Relaxed structures from a DFT study of a Si vacancy near the interface of pseudomorphic Si0.5Ge0.5 on Si(001)

They can include metastable forms and reference structures, such as a clean host or a free molecule. Learned potentials proposed many of the starting structures, and made any amorphous part.

A periodic cell (Ge120Si359), relaxed in HSE06:
479
Lattice="12.174 12.174 0 -12.174 12.174 0 0 0 33.1968" pbc="T T T"
Si -0.585 1.821 0.676
Ge -1.833 5.472 0.668
Ge 1.832 6.67 0.717
Si -6.712 7.967 0.687
Si 5.465 7.97 0.69
Ge -3.061 9.164 0.704
Ge 9.115 9.165 0.702
Ge 0.627 10.311 0.701
Si -7.908 11.574 0.727
Si 4.268 11.574 0.728
Ge -4.268 12.771 0.691
Ge 7.907 12.773 0.69
Si -0.583 13.992 0.675
Si -9.132 15.196 0.732
Si 3.044 15.194 0.733
Si -5.503 16.442 0.671
Si 6.67 16.44 0.67
Ge -1.83 17.646 0.667
Ge 1.833 18.843 0.718
Ge 0.626 22.486 0.702
Ge 0.023 0.023 2.112
Ge -1.18 3.63 2.101
Si 2.411 4.815 2.113
Ge -6.103 6.111 2.05
Ge 6.073 6.113 2.053
Ge -2.39 7.318 2.131
Si 1.227 8.497 2.125
Si -7.282 9.765 2.095
Si 4.894 9.767 2.097
Si -3.698 10.963 2.128
Si 8.477 10.965 2.126
Ge 0.025 12.196 2.113
Si -8.523 13.383 2.111
Si 3.653 13.381 2.113
Ge -4.928 14.628 2.109
Ge 7.246 14.629 2.109
Ge -1.178 15.802 2.099
Si 2.412 16.988 2.112
Ge -2.388 19.493 2.13
Si 1.227 20.671 2.125
Si 0.624 4.26 3.522
Ge 4.227 5.477 3.5
Ge -4.28 6.731 3.527
Si -0.538 7.88 3.519
Ge -9.118 9.152 3.509
Ge 3.057 9.153 3.508
Si -5.496 10.365 3.512
Si 6.681 10.367 3.511
Ge -1.859 11.558 3.51
Ge 10.315 11.56 3.509
Si -10.312 12.792 3.514
Si 1.865 12.79 3.516
Si -6.734 13.965 3.518
Si 5.442 13.965 3.52
Ge -3.049 15.218 3.522
Ge 9.123 15.219 3.524
Si 0.626 16.431 3.52
Ge 4.228 17.648 3.499
Ge -4.277 18.907 3.528
Si -0.537 20.054 3.519
Ge 1.219 2.429 4.944
Si 0.021 6.066 4.888
Si 3.645 7.309 4.899
Si -4.892 8.565 4.895
Si 7.283 8.569 4.896
Ge -1.182 9.701 4.906
Si -9.709 11.009 4.902
Si 2.468 11.008 4.905
Si -6.097 12.173 4.899
Si 6.08 12.173 4.9
Ge 1.225 14.603 4.945
Ge -7.316 15.793 4.944
Ge 4.861 15.793 4.945
Si 0.024 18.238 4.885
Si 3.646 19.48 4.899
Ge -1.183 21.877 4.905
Ge -3.684 4.876 4.967
Ge -2.452 13.388 4.994
Ge 9.719 13.388 4.994
Ge -3.68 17.05 4.966
Ge -1.784 5.48 6.348
Ge 1.841 6.663 6.311
Ge -6.702 7.902 6.291
Ge 5.471 7.909 6.29
Ge -3.055 9.088 6.322
Ge 0.645 10.424 6.333
Si -7.911 11.599 6.275
Si 4.268 11.6 6.277
Si -4.33 12.792 6.327
Si 7.844 12.794 6.332
Ge -1.779 17.655 6.346
Ge 1.844 18.833 6.31
Ge -3.055 21.269 6.323
Ge 0.643 22.601 6.332
Si -0.603 1.818 6.378
Si 3.031 3.058 6.366
Si -0.597 13.992 6.377
Si 3.037 15.232 6.369
Si -5.492 16.394 6.354
Si 6.682 16.392 6.36
Si -1.19 3.629 7.725
Si 2.458 4.853 7.746
Ge 1.2 8.527 7.737
Ge -7.326 9.779 7.697
Ge 4.85 9.783 7.704
Ge -3.624 10.988 7.72
Ge 8.548 10.993 7.727
Ge -8.524 13.389 7.743
Ge 3.662 13.391 7.746
Si -4.916 14.59 7.714
Si 7.258 14.59 7.723
Si -1.178 15.804 7.723
Ge 1.201 20.7 7.728
Si 0.001 0.042 7.787
Si -2.457 7.28 7.762
Si 0.011 12.216 7.785
Si 2.468 17.027 7.75
Ge -6.096 18.229 7.75
Ge 6.081 18.225 7.759
Si -2.455 19.457 7.755
Si 4.239 5.448 9.147
Si -4.253 6.691 9.131
Ge -5.476 10.368 9.145
Si -1.79 11.547 9.136
Si 10.379 11.55 9.149
Si -6.695 14.041 9.14
Ge -3.044 15.192 9.069
Ge 9.125 15.19 9.085
Si -4.254 18.874 9.118
Ge 0.621 4.243 9.155
Ge -0.648 7.904 9.185
Ge -9.144 9.148 9.174
Ge 3.03 9.158 9.183
Ge 6.697 10.377 9.157
Si -10.362 12.794 9.161
Si 1.825 12.795 9.159
Si 5.483 14.044 9.156
Ge 0.634 16.417 9.159
Si 4.245 17.619 9.162
Ge -0.647 20.086 9.176
Ge -3.656 4.87 10.53
Si -9.786 10.99 10.528
Si 2.398 11.004 10.544
Ge -2.432 13.357 10.539
Si -7.348 15.818 10.525
Si 4.835 15.818 10.548
Ge -3.655 17.05 10.505
Si 1.252 2.419 10.564
Si 0.036 6.078 10.569
Ge 3.654 7.266 10.583
Ge -4.863 8.499 10.566
Ge 7.315 8.502 10.564
Si -1.257 9.756 10.555
Ge -6.071 12.237 10.566
Ge 6.104 12.243 10.591
Ge 9.733 13.357 10.562
Si 1.28 14.591 10.566
Si 0.047 18.266 10.556
Ge 3.661 19.443 10.59
Si -1.262 21.928 10.56
Si 3.037 3.059 11.939
Ge 0.583 10.367 11.948
Ge -7.971 11.595 11.931
Ge -5.508 16.398 11.933
Ge -1.794 17.682 11.926
Ge 0.581 22.534 11.948
Ge -0.572 1.807 11.98
Ge -1.797 5.492 11.961
Si 1.821 6.637 11.978
Si -6.682 7.893 11.981
Si 5.489 7.89 11.962
Si -3.048 9.184 11.954
Si 9.123 9.183 11.967
Ge 4.207 11.61 11.966
Si -4.238 12.795 11.99
Si 7.933 12.794 12.027
Ge -0.556 13.974 11.951
Si 3.054 15.226 11.97
Ge 6.669 16.399 11.972
Si 1.824 18.817 11.98
Ge -7.291 9.742 13.349
Ge 4.885 9.726 13.346
Si -3.615 10.986 13.34
Si -8.561 13.428 13.305
Si -4.842 14.599 13.349
Ge -1.204 3.654 13.43
Si 2.44 4.844 13.368
Ge 6.058 6.079 13.393
Ge -2.482 7.349 13.372
Ge 1.217 8.486 13.355
Si 8.559 10.976 13.37
Si -0.023 12.162 13.395
Si 3.637 13.439 13.373
Si 7.334 14.599 13.398
Ge -1.183 15.84 13.361
Si 2.437 17.025 13.374
Ge 6.058 18.261 13.427
Ge -2.48 19.509 13.371
Ge 1.217 20.659 13.365
Si -0.02 24.325 13.396
Ge -10.346 12.795 14.746
Ge -6.731 13.997 14.697
Si -3.039 15.251 14.702
Si -3.07 3.072 14.798
Si 0.654 4.276 14.783
Si 4.233 5.444 14.785
Si -4.266 6.684 14.806
Ge -0.641 7.962 14.821
Ge 3.071 9.064 14.809
Ge -5.429 10.404 14.768
Ge 6.734 10.363 14.783
Si -1.839 11.567 14.752
Si 10.355 11.557 14.77
Ge 1.813 12.792 14.768
Ge 5.477 14.002 14.795
Si 0.636 16.447 14.764
Si 4.212 17.629 14.807
Si -4.275 18.818 14.785
Ge -0.638 20.111 14.829
Ge 3.068 21.264 14.819
Ge -2.486 13.429 16.125
Si -7.274 15.814 16.138
Si -3.663 16.99 16.129
Ge 1.258 2.468 16.218
Si -3.665 4.88 16.179
Ge 0.013 6.08 16.206
Si 3.673 7.223 16.204
Ge -4.866 8.526 16.204
Ge 7.325 8.466 16.2
Si -1.251 9.815 16.199
Ge 2.441 10.941 16.213
Ge -9.708 10.981 16.227
Si -6.089 12.237 16.162
Si 6.089 12.165 16.208
Ge 9.737 13.397 16.175
Ge 1.183 14.643 16.219
Si 4.85 15.844 16.193
Ge -0.013 18.216 16.22
Si 3.646 19.422 16.214
Si -1.223 21.965 16.205
Si -4.433 13.208 17.508
Si -5.349 16.039 17.471
Si 6.681 16.449 17.545
Si -0.601 1.858 17.587
Si -1.871 5.516 17.569
Si 1.86 6.691 17.594
Si 5.512 7.738 17.578
Si -6.727 7.907 17.577
Si -3.077 9.3 17.586
Si 0.569 10.361 17.582
Si 4.306 11.511 17.586
Si -7.839 11.617 17.589
Si 7.898 12.772 17.575
Si -0.688 14.011 17.589
Si -9.025 15.227 17.582
Si 3.059 15.208 17.584
Si -1.902 17.583 17.57
Si 1.831 18.855 17.596
Si -3.011 21.301 17.581
Si 0.596 22.546 17.583
Si -1.232 3.688 18.933
Si 2.476 4.859 18.94
Si -2.469 7.394 18.909
Si 1.212 8.527 18.923
Si 4.911 9.638 18.916
Si -7.295 9.758 18.927
Si 8.552 10.957 18.931
Si -3.753 11.232 18.888
Si -12.088 12.226 18.941
Si -0.036 12.191 18.933
Si 3.663 13.359 18.927
Si 7.296 14.617 18.912
Si 2.354 17 18.95
Si -5.995 17.988 18.884
Si 6.053 18.254 18.929
Si -2.437 19.446 18.919
Si 1.212 20.701 18.927
Si -8.23 13.49 18.971
Si -1.511 15.728 18.976
Si -3.052 3.051 20.281
Si 0.623 4.267 20.276
Si 4.316 5.434 20.289
Si -4.28 6.717 20.272
Si -0.621 7.92 20.278
Si -9.13 9.149 20.278
Si 3.054 9.12 20.277
Si 6.717 10.319 20.279
Si -5.472 10.402 20.28
Si -1.881 11.612 20.282
Si 10.399 11.588 20.281
Si -10.188 12.844 20.269
Si 1.813 12.78 20.275
Si 5.479 13.997 20.283
Si 0.449 16.377 20.271
Si 4.211 17.633 20.289
Si -4.264 18.807 20.271
Si -0.613 20.067 20.279
Si -6.259 14.141 20.359
Si -3.48 15.068 20.361
Si 1.248 2.442 21.635
Si -3.657 4.886 21.631
Si 0.003 6.091 21.633
Si 3.679 7.287 21.623
Si 7.306 8.482 21.626
Si -4.867 8.551 21.627
Si -1.247 9.757 21.619
Si -9.716 10.981 21.637
Si 2.434 10.953 21.631
Si 6.091 12.158 21.628
Si 9.745 13.397 21.638
Si 1.184 14.601 21.635
Si 4.859 15.821 21.644
Si -0.022 18.237 21.64
Si 3.643 19.484 21.633
Si -1.211 21.91 21.629
Si -6.047 12.202 21.685
Si -2.492 13.391 21.693
Si -7.245 15.824 21.691
Si -3.693 17.012 21.682
Si -0.592 1.826 22.987
Si -1.823 5.476 22.992
Si 1.84 6.692 22.983
Si -6.696 7.927 22.983
Si 5.481 7.913 23.003
Si -3.045 9.128 23.005
Si 0.594 10.353 22.979
Si -7.904 11.588 23.008
Si 4.258 11.568 22.991
Si 7.916 12.774 22.99
Si -0.631 14.007 23.01
Si -9.109 15.211 23.006
Si 3.021 15.22 22.989
Si 6.693 16.441 22.992
Si -1.836 17.628 23.008
Si 1.816 18.862 22.988
Si -3.041 21.288 22.984
Si 0.617 22.531 22.984
Si -4.252 12.741 23.09
Si -5.486 16.473 23.09
Si -1.209 3.65 24.349
Si -6.086 6.097 24.348
Si 1.215 8.523 24.337
Si 8.52 10.944 24.346
Si 3.642 13.395 24.346
Si 7.306 14.607 24.345
Si 1.215 20.697 24.344
Si 0 -0.001 24.353
Si 2.447 4.873 24.354
Si 6.077 6.121 24.414
Si -2.431 7.299 24.356
Si -7.298 9.746 24.353
Si 4.867 9.743 24.351
Si -3.643 10.919 24.415
Si -0.014 12.17 24.355
Si -8.522 13.395 24.377
Si -4.868 14.607 24.396
Si -1.219 15.824 24.381
Si 2.431 17.045 24.355
Si -2.44 19.469 24.356
Si -3.039 3.037 25.707
Si 0.615 4.263 25.711
Si 4.248 5.486 25.742
Si -4.259 6.691 25.715
Si -0.603 7.912 25.713
Si -9.131 9.132 25.704
Si 3.037 9.135 25.706
Si -5.486 10.329 25.742
Si 6.694 10.347 25.712
Si -1.815 11.554 25.744
Si 10.344 11.56 25.709
Si -10.354 12.784 25.721
Si 1.818 12.787 25.709
Si -6.699 14 25.74
Si 5.475 14.003 25.703
Si -3.04 15.214 25.745
Si 0.611 16.442 25.726
Si 4.262 17.655 25.708
Si -4.253 18.883 25.743
Si -0.61 20.088 25.71
Si 1.217 2.44 27.076
Si -3.65 4.861 27.071
Si 0.003 6.088 27.075
Si 3.636 7.315 27.082
Si -4.873 8.505 27.09
Si 7.305 8.533 27.089
Si -1.207 9.728 27.092
Si -9.74 10.955 27.07
Si 2.432 10.961 27.066
Si -6.09 12.167 27.087
Si 6.084 12.177 27.065
Si -2.43 13.385 27.096
Si 9.738 13.387 27.072
Si 1.22 14.612 27.076
Si -7.307 15.828 27.091
Si 4.873 15.827 27.067
Si -3.651 17.045 27.094
Si 0 18.269 27.081
Si 3.649 19.479 27.067
Si -1.221 21.913 27.075
Si -0.608 1.826 28.433
Si 3.04 3.046 28.443
Si -1.826 5.475 28.433
Si 1.82 6.704 28.446
Si -6.703 7.898 28.436
Si 5.471 7.911 28.433
Si -3.046 9.126 28.443
Si 9.129 9.14 28.445
Si 0.619 10.35 28.44
Si -7.919 11.561 28.438
Si 4.259 11.567 28.425
Si -4.265 12.778 28.445
Si 7.907 12.783 28.429
Si -0.599 14.001 28.445
Si 3.049 15.221 28.431
Si -5.479 16.432 28.449
Si 6.697 16.427 28.433
Si -1.823 17.655 28.446
Si 1.828 18.877 28.436
Si 0.61 22.525 28.429
Si -1.215 3.65 29.795
Si 2.437 4.876 29.8
Si 6.077 6.086 29.797
Si -2.443 7.297 29.797
Si 1.219 8.532 29.804
Si -7.308 9.729 29.785
Si 4.866 9.739 29.783
Si -3.654 10.956 29.803
Si 8.519 10.967 29.8
Si -12.162 12.178 29.792
Si 0.016 12.176 29.8
Si -8.526 13.39 29.797
Si 3.652 13.392 29.79
Si -4.875 14.601 29.807
Si 7.299 14.601 29.798
Si -1.211 15.826 29.803
Si 2.441 17.048 29.792
Si 6.078 18.248 29.795
Si -2.444 19.481 29.799
Si 1.218 20.706 29.794
Si -0.616 7.918 31.146
Si -5.491 10.345 31.149
Si 6.683 10.351 31.147
Si -1.817 11.572 31.147
Si 10.357 11.577 31.145
Si -0.612 20.094 31.144
Si 0.617 4.254 31.154
Si 4.259 5.481 31.17
Si -4.277 6.692 31.154
Si -9.126 9.133 31.155
Si 3.052 9.134 31.157
Si -10.339 12.779 31.168
Si 1.841 12.78 31.168
Si -6.711 14.001 31.165
Si 5.466 14.001 31.161
Si -3.042 15.211 31.156
Si 9.13 15.211 31.151
Si 0.624 16.429 31.154
Si 4.259 17.65 31.168
Si -4.276 18.872 31.156
Si 1.236 2.435 32.529
Si -3.691 4.852 32.499
Si 0.005 6.09 32.483
Si 3.67 7.32 32.521
Si -4.898 8.52 32.508
Si 7.277 8.526 32.508
Si -1.22 9.746 32.496
Si -9.701 10.957 32.526
Si 2.476 10.959 32.527
Si -6.12 12.162 32.511
Si 6.055 12.165 32.51
Si -2.406 13.394 32.516
Si 9.768 13.398 32.514
Si 1.239 14.608 32.529
Si -7.33 15.821 32.536
Si 4.844 15.818 32.534
Si -3.69 17.029 32.5
Si 0.007 18.266 32.482
Si 3.668 19.491 32.518
Si -1.218 21.923 32.493

A periodic cell (Ge120Si359, charge -1, net moment 1 μB), relaxed in HSE06:
479
Lattice="12.174 12.174 0 -12.174 12.174 0 0 0 33.1968" pbc="T T T"
Si -0.584 1.82 0.675
Ge -1.832 5.472 0.667
Ge 1.833 6.669 0.717
Si -6.712 7.967 0.686
Si 5.465 7.969 0.689
Ge -3.061 9.164 0.703
Ge 9.115 9.166 0.701
Ge 0.627 10.311 0.701
Si -7.908 11.573 0.726
Si 4.268 11.574 0.727
Ge -4.268 12.771 0.691
Ge 7.908 12.772 0.689
Si -0.583 13.993 0.674
Si -9.131 15.195 0.731
Si 3.043 15.195 0.733
Si -5.503 16.441 0.67
Si 6.67 16.44 0.669
Ge -1.83 17.647 0.666
Ge 1.833 18.843 0.716
Ge 0.627 22.485 0.7
Ge 0.024 0.022 2.112
Ge -1.179 3.629 2.1
Si 2.412 4.815 2.112
Ge -6.103 6.111 2.05
Ge 6.073 6.112 2.052
Ge -2.39 7.318 2.131
Si 1.227 8.496 2.125
Si -7.282 9.765 2.095
Si 4.894 9.767 2.096
Si -3.699 10.963 2.128
Si 8.477 10.965 2.126
Ge 0.024 12.196 2.112
Si -8.523 13.382 2.111
Si 3.652 13.382 2.113
Ge -4.927 14.628 2.109
Ge 7.246 14.628 2.108
Ge -1.178 15.803 2.099
Si 2.412 16.988 2.112
Ge -2.388 19.494 2.13
Si 1.227 20.67 2.125
Si 0.625 4.259 3.522
Ge 4.228 5.476 3.5
Ge -4.279 6.731 3.528
Si -0.538 7.88 3.52
Ge -9.118 9.152 3.51
Ge 3.057 9.153 3.509
Si -5.496 10.365 3.512
Si 6.68 10.367 3.512
Ge -1.859 11.558 3.51
Ge 10.315 11.559 3.51
Si -10.311 12.791 3.515
Si 1.863 12.79 3.515
Si -6.733 13.965 3.519
Si 5.442 13.965 3.519
Ge -3.049 15.218 3.523
Ge 9.124 15.218 3.523
Si 0.626 16.432 3.522
Ge 4.228 17.649 3.5
Ge -4.276 18.907 3.529
Si -0.537 20.054 3.52
Ge 1.221 2.429 4.945
Si 0.023 6.066 4.888
Si 3.646 7.308 4.9
Si -4.894 8.566 4.896
Si 7.283 8.568 4.897
Ge -1.183 9.701 4.907
Si -9.708 11.008 4.905
Si 2.466 11.008 4.905
Si -6.097 12.173 4.9
Si 6.079 12.174 4.901
Ge 1.222 14.603 4.945
Ge -7.315 15.793 4.945
Ge 4.859 15.793 4.946
Si 0.024 18.24 4.888
Si 3.646 19.48 4.901
Ge -1.182 21.876 4.908
Ge -3.682 4.875 4.968
Ge -2.453 13.388 4.995
Ge 9.72 13.388 4.995
Ge -3.679 17.05 4.968
Ge -1.781 5.479 6.349
Ge 1.843 6.662 6.313
Ge -6.703 7.903 6.294
Ge 5.472 7.907 6.291
Ge -3.057 9.09 6.323
Ge 0.644 10.425 6.335
Si -7.911 11.599 6.279
Si 4.265 11.601 6.278
Si -4.331 12.793 6.33
Si 7.843 12.794 6.332
Ge 1.843 18.835 6.314
Ge -3.055 21.268 6.326
Ge 0.644 22.599 6.337
Si -0.601 1.818 6.379
Si 3.033 3.057 6.369
Si -0.599 13.993 6.379
Si 3.035 15.231 6.37
Si -5.491 16.394 6.357
Si 6.682 16.392 6.359
Ge -1.779 17.655 6.35
Si -1.185 3.627 7.728
Si 2.461 4.852 7.749
Ge 1.2 8.527 7.737
Ge -7.325 9.779 7.702
Ge 4.85 9.783 7.702
Ge -3.626 10.989 7.724
Ge 8.548 10.994 7.728
Ge -8.52 13.389 7.748
Ge 3.657 13.391 7.749
Si -4.915 14.59 7.719
Si 7.258 14.59 7.723
Si -1.181 15.803 7.729
Ge 1.201 20.7 7.738
Si 0.006 0.044 7.789
Si -2.459 7.279 7.76
Si 0.007 12.217 7.788
Si 2.463 17.025 7.752
Ge -6.094 18.228 7.754
Ge 6.079 18.224 7.76
Si -2.455 19.456 7.76
Si -4.253 6.69 9.13
Si -1.793 11.55 9.141
Si 10.381 11.553 9.147
Si -6.693 14.041 9.148
Ge -3.046 15.192 9.078
Ge 9.127 15.19 9.084
Si -4.253 18.872 9.125
Ge 0.627 4.239 9.161
Si 4.242 5.445 9.152
Ge -0.65 7.904 9.182
Ge -9.142 9.152 9.184
Ge 3.031 9.158 9.181
Ge -5.476 10.37 9.153
Ge 6.697 10.378 9.157
Si -10.358 12.794 9.167
Si 1.819 12.798 9.165
Si 5.482 14.043 9.155
Ge 0.63 16.417 9.165
Si 4.242 17.616 9.16
Ge -0.649 20.082 9.186
Ge -3.656 4.869 10.529
Si -9.777 10.997 10.542
Si 2.398 11.004 10.541
Si -7.343 15.818 10.535
Si 4.831 15.816 10.548
Ge -3.659 17.049 10.517
Si 1.265 2.418 10.576
Si 0.034 6.079 10.565
Ge 3.657 7.267 10.582
Ge -4.863 8.496 10.567
Ge 7.314 8.504 10.566
Si -1.259 9.755 10.553
Ge -6.068 12.238 10.578
Ge 6.103 12.243 10.59
Ge -2.437 13.357 10.55
Ge 9.737 13.359 10.562
Si 1.268 14.592 10.578
Si 0.038 18.258 10.57
Ge 3.657 19.437 10.59
Si -1.259 21.933 10.559
Ge 0.582 10.368 11.942
Ge -1.802 17.674 11.948
Ge -0.567 1.806 11.983
Si 3.051 3.053 11.958
Ge -1.796 5.49 11.96
Si 1.819 6.638 11.97
Si -6.685 7.885 11.976
Si 5.489 7.892 11.965
Si -3.048 9.182 11.955
Si 9.126 9.191 11.962
Ge -7.963 11.603 11.953
Ge 4.205 11.612 11.966
Si -4.239 12.795 12.008
Si 7.935 12.797 12.023
Ge -0.57 13.981 11.972
Si 3.048 15.227 11.972
Ge -5.508 16.397 11.953
Ge 6.666 16.396 11.967
Si 1.82 18.816 11.985
Ge 0.584 22.535 11.952
Ge 1.217 8.486 13.345
Ge -7.286 9.731 13.347
Ge 4.884 9.731 13.345
Si -3.614 10.976 13.347
Si -8.524 13.438 13.348
Ge -1.201 3.653 13.431
Si 2.44 4.852 13.363
Ge 6.056 6.087 13.402
Ge -2.482 7.344 13.371
Si 8.562 10.983 13.367
Si -0.028 12.154 13.395
Si 3.632 13.44 13.374
Si -4.843 14.598 13.374
Si 7.333 14.599 13.394
Ge -1.22 15.83 13.405
Si 2.427 17.023 13.379
Ge 6.055 18.254 13.424
Ge -2.486 19.522 13.369
Ge 1.217 20.659 13.37
Si -0.01 24.327 13.402
Si 0.661 4.272 14.782
Si 4.223 5.452 14.787
Si -4.267 6.671 14.801
Ge -0.634 7.952 14.815
Ge 3.063 9.074 14.804
Ge -5.433 10.393 14.769
Ge 6.736 10.375 14.779
Si -1.836 11.562 14.758
Si 10.36 11.557 14.769
Ge -10.334 12.796 14.752
Ge 1.804 12.798 14.767
Ge -6.698 14.009 14.77
Ge 5.475 14.008 14.792
Si -3.075 15.242 14.771
Si 9.105 15.239 14.794
Si 0.624 16.447 14.771
Si 4.206 17.629 14.806
Si -4.272 18.831 14.787
Ge -0.642 20.111 14.829
Ge 3.071 21.263 14.819
Ge 1.271 2.469 16.222
Si -3.663 4.868 16.176
Ge 0.018 6.072 16.204
Si 3.668 7.242 16.199
Ge -4.862 8.507 16.198
Ge 7.319 8.485 16.196
Si -1.245 9.796 16.193
Ge 2.435 10.95 16.211
Ge -9.697 10.98 16.233
Si -6.037 12.207 16.197
Si 6.087 12.176 16.205
Ge -2.517 13.381 16.16
Ge 9.743 13.395 16.175
Ge 1.17 14.643 16.224
Si 4.845 15.846 16.193
Si -7.249 15.87 16.169
Si -3.716 17.02 16.16
Ge -0.026 18.217 16.226
Si 3.643 19.42 16.215
Si -1.221 21.966 16.207
Si 6.68 16.445 17.543
Si -0.588 1.842 17.585
Si -1.856 5.472 17.566
Si 1.862 6.694 17.593
Si 5.479 7.838 17.579
Si -6.725 7.9 17.576
Si -3.043 9.196 17.584
Si 0.566 10.359 17.58
Si -7.82 11.611 17.587
Si 4.292 11.555 17.584
Si 7.899 12.775 17.573
Si -4.375 13.018 17.631
Si -0.704 14.001 17.588
Si -9.009 15.241 17.579
Si 3.047 15.223 17.582
Si -5.406 16.209 17.579
Si -1.923 17.589 17.567
Si 1.823 18.858 17.594
Si -3.013 21.308 17.58
Si 0.603 22.542 17.581
Si -1.22 3.661 18.934
Si 2.481 4.865 18.941
Si -2.448 7.326 18.91
Si 1.213 8.527 18.923
Si 4.891 9.704 18.917
Si -7.289 9.751 18.929
Si 8.555 10.964 18.931
Si -3.704 11.074 18.876
Si -12.07 12.22 18.941
Si -0.042 12.186 18.935
Si 3.651 13.385 18.929
Si 7.296 14.617 18.912
Si -6.042 18.134 18.867
Si 6.05 18.248 18.929
Si -2.443 19.453 18.921
Si 1.212 20.701 18.928
Si -8.19 13.502 18.956
Si -1.55 15.719 18.963
Si 2.336 17.005 18.95
Si 0.63 4.263 20.275
Si 4.316 5.465 20.288
Si -4.278 6.699 20.273
Si -0.615 7.906 20.281
Si -9.126 9.146 20.276
Si 3.049 9.134 20.279
Si 6.716 10.336 20.28
Si -5.457 10.369 20.282
Si -1.879 11.579 20.283
Si 10.408 11.589 20.277
Si -10.159 12.849 20.255
Si 1.805 12.783 20.274
Si 5.476 14.003 20.283
Si -6.177 14.167 20.304
Si -3.557 15.045 20.314
Si 9.125 15.218 20.281
Si 0.421 16.372 20.259
Si 4.202 17.631 20.286
Si -4.281 18.836 20.27
Si -0.616 20.07 20.277
Si 1.261 2.439 21.628
Si -3.656 4.875 21.634
Si 0.009 6.084 21.637
Si 3.671 7.3 21.628
Si -4.868 8.53 21.634
Si 7.308 8.502 21.631
Si -1.237 9.744 21.625
Si -9.706 10.984 21.629
Si 2.429 10.96 21.634
Si -6.026 12.211 21.646
Si 6.091 12.168 21.631
Si 9.751 13.395 21.638
Si 1.171 14.605 21.629
Si 4.854 15.824 21.645
Si -3.71 17.005 21.648
Si -0.03 18.235 21.633
Si 3.64 19.481 21.633
Si -1.208 21.912 21.628
Si -2.513 13.387 21.657
Si -7.223 15.826 21.654
Si -0.582 1.826 22.981
Si -1.821 5.472 22.992
Si 1.84 6.696 22.989
Si -6.698 7.915 22.987
Si 5.481 7.92 23.003
Si -3.043 9.12 23.004
Si 0.595 10.348 22.986
Si -7.883 11.593 22.982
Si 4.257 11.571 22.99
Si 7.919 12.778 22.991
Si -0.652 14.001 22.987
Si -9.087 15.216 22.982
Si 3.013 15.219 22.983
Si 6.69 16.438 22.994
Si -1.855 17.626 22.985
Si 1.81 18.859 22.982
Si -3.04 21.299 22.986
Si 0.624 22.535 22.977
Si -4.251 12.735 23.077
Si -5.486 16.478 23.077
Si -1.203 3.647 24.346
Si 2.457 4.869 24.344
Si 1.216 8.523 24.346
Si -7.294 9.75 24.34
Si 8.523 10.95 24.35
Si -12.169 12.174 24.349
Si -0.023 12.174 24.346
Si 3.638 13.397 24.344
Si 7.306 14.607 24.347
Si -2.443 19.467 24.345
Si 1.216 20.698 24.336
Si -6.089 6.091 24.353
Si 6.078 6.122 24.407
Si -2.43 7.294 24.358
Si 4.867 9.747 24.353
Si -3.643 10.917 24.408
Si -8.511 13.396 24.357
Si -4.868 14.607 24.38
Si -1.228 15.823 24.361
Si 2.427 17.045 24.351
Si -3.036 3.037 25.705
Si 0.623 4.262 25.704
Si 4.252 5.487 25.737
Si -4.259 6.689 25.716
Si -0.604 7.91 25.716
Si -9.128 9.134 25.693
Si 3.039 9.135 25.709
Si -5.485 10.328 25.735
Si 6.695 10.35 25.712
Si -1.818 11.553 25.74
Si 10.349 11.564 25.708
Si -10.343 12.786 25.708
Si 1.811 12.787 25.702
Si -6.694 14 25.73
Si 5.472 14.003 25.701
Si -3.043 15.214 25.734
Si 0.602 16.439 25.713
Si 4.257 17.651 25.708
Si -4.253 18.884 25.737
Si -0.612 20.087 25.7
Si 1.222 2.438 27.069
Si -3.649 4.86 27.071
Si 0.007 6.085 27.073
Si 3.639 7.314 27.081
Si -4.873 8.505 27.087
Si 7.306 8.533 27.086
Si -1.209 9.729 27.09
Si -9.737 10.956 27.061
Si 2.429 10.963 27.063
Si -6.089 12.167 27.08
Si 6.083 12.178 27.065
Si -2.432 13.386 27.09
Si 9.741 13.388 27.072
Si 1.215 14.613 27.07
Si -7.304 15.827 27.084
Si 4.871 15.825 27.068
Si -3.651 17.044 27.086
Si -0.003 18.268 27.072
Si 3.649 19.481 27.06
Si -1.22 21.912 27.069
Si -0.603 1.827 28.429
Si 3.044 3.046 28.438
Si -1.823 5.473 28.431
Si 1.822 6.703 28.444
Si -6.704 7.897 28.432
Si 5.473 7.911 28.431
Si -3.047 9.127 28.441
Si 9.13 9.14 28.441
Si 0.618 10.35 28.438
Si -7.918 11.561 28.432
Si 4.256 11.568 28.424
Si -4.266 12.778 28.44
Si 7.908 12.784 28.428
Si -0.602 14.001 28.44
Si 3.044 15.22 28.428
Si -5.478 16.432 28.444
Si 6.697 16.426 28.432
Si -1.824 17.655 28.44
Si 1.826 18.877 28.429
Si 0.613 22.525 28.422
Si -1.213 3.649 29.794
Si 2.439 4.874 29.797
Si 6.079 6.085 29.795
Si -2.442 7.296 29.794
Si 1.219 8.532 29.802
Si -7.307 9.73 29.782
Si 4.866 9.739 29.78
Si -3.655 10.957 29.8
Si 8.52 10.967 29.797
Si -12.16 12.177 29.788
Si 0.014 12.177 29.798
Si -8.525 13.389 29.793
Si 3.65 13.393 29.788
Si -4.875 14.601 29.804
Si 7.299 14.601 29.798
Si -1.212 15.827 29.798
Si 2.44 17.049 29.788
Si 6.078 18.248 29.792
Si -2.443 19.48 29.795
Si 1.219 20.706 29.788
Si -0.615 7.918 31.144
Si -5.492 10.345 31.147
Si 6.683 10.351 31.145
Si -1.818 11.573 31.145
Si 10.358 11.577 31.142
Si 9.132 15.21 31.149
Si -0.612 20.095 31.14
Si 0.619 4.253 31.153
Si 4.26 5.48 31.169
Si -4.276 6.692 31.152
Si -9.126 9.132 31.151
Si 3.052 9.134 31.156
Si -10.338 12.778 31.165
Si 1.84 12.78 31.167
Si -6.71 14 31.163
Si 5.465 14.001 31.159
Si -3.042 15.211 31.153
Si 0.623 16.43 31.151
Si 4.258 17.65 31.165
Si -4.275 18.872 31.154
Si 1.237 2.434 32.528
Si -3.69 4.852 32.498
Si 0.006 6.09 32.482
Si 3.671 7.319 32.52
Si -4.897 8.52 32.506
Si 7.277 8.526 32.506
Si -1.22 9.746 32.495
Si -9.7 10.957 32.523
Si 2.475 10.958 32.526
Si -6.12 12.162 32.509
Si 6.055 12.165 32.508
Si -2.406 13.395 32.514
Si 9.769 13.397 32.513
Si 1.239 14.609 32.528
Si -7.329 15.82 32.534
Si 4.843 15.819 32.533
Si -3.69 17.029 32.498
Si 0.007 18.266 32.479
Si 3.668 19.491 32.516
Si -1.218 21.923 32.49
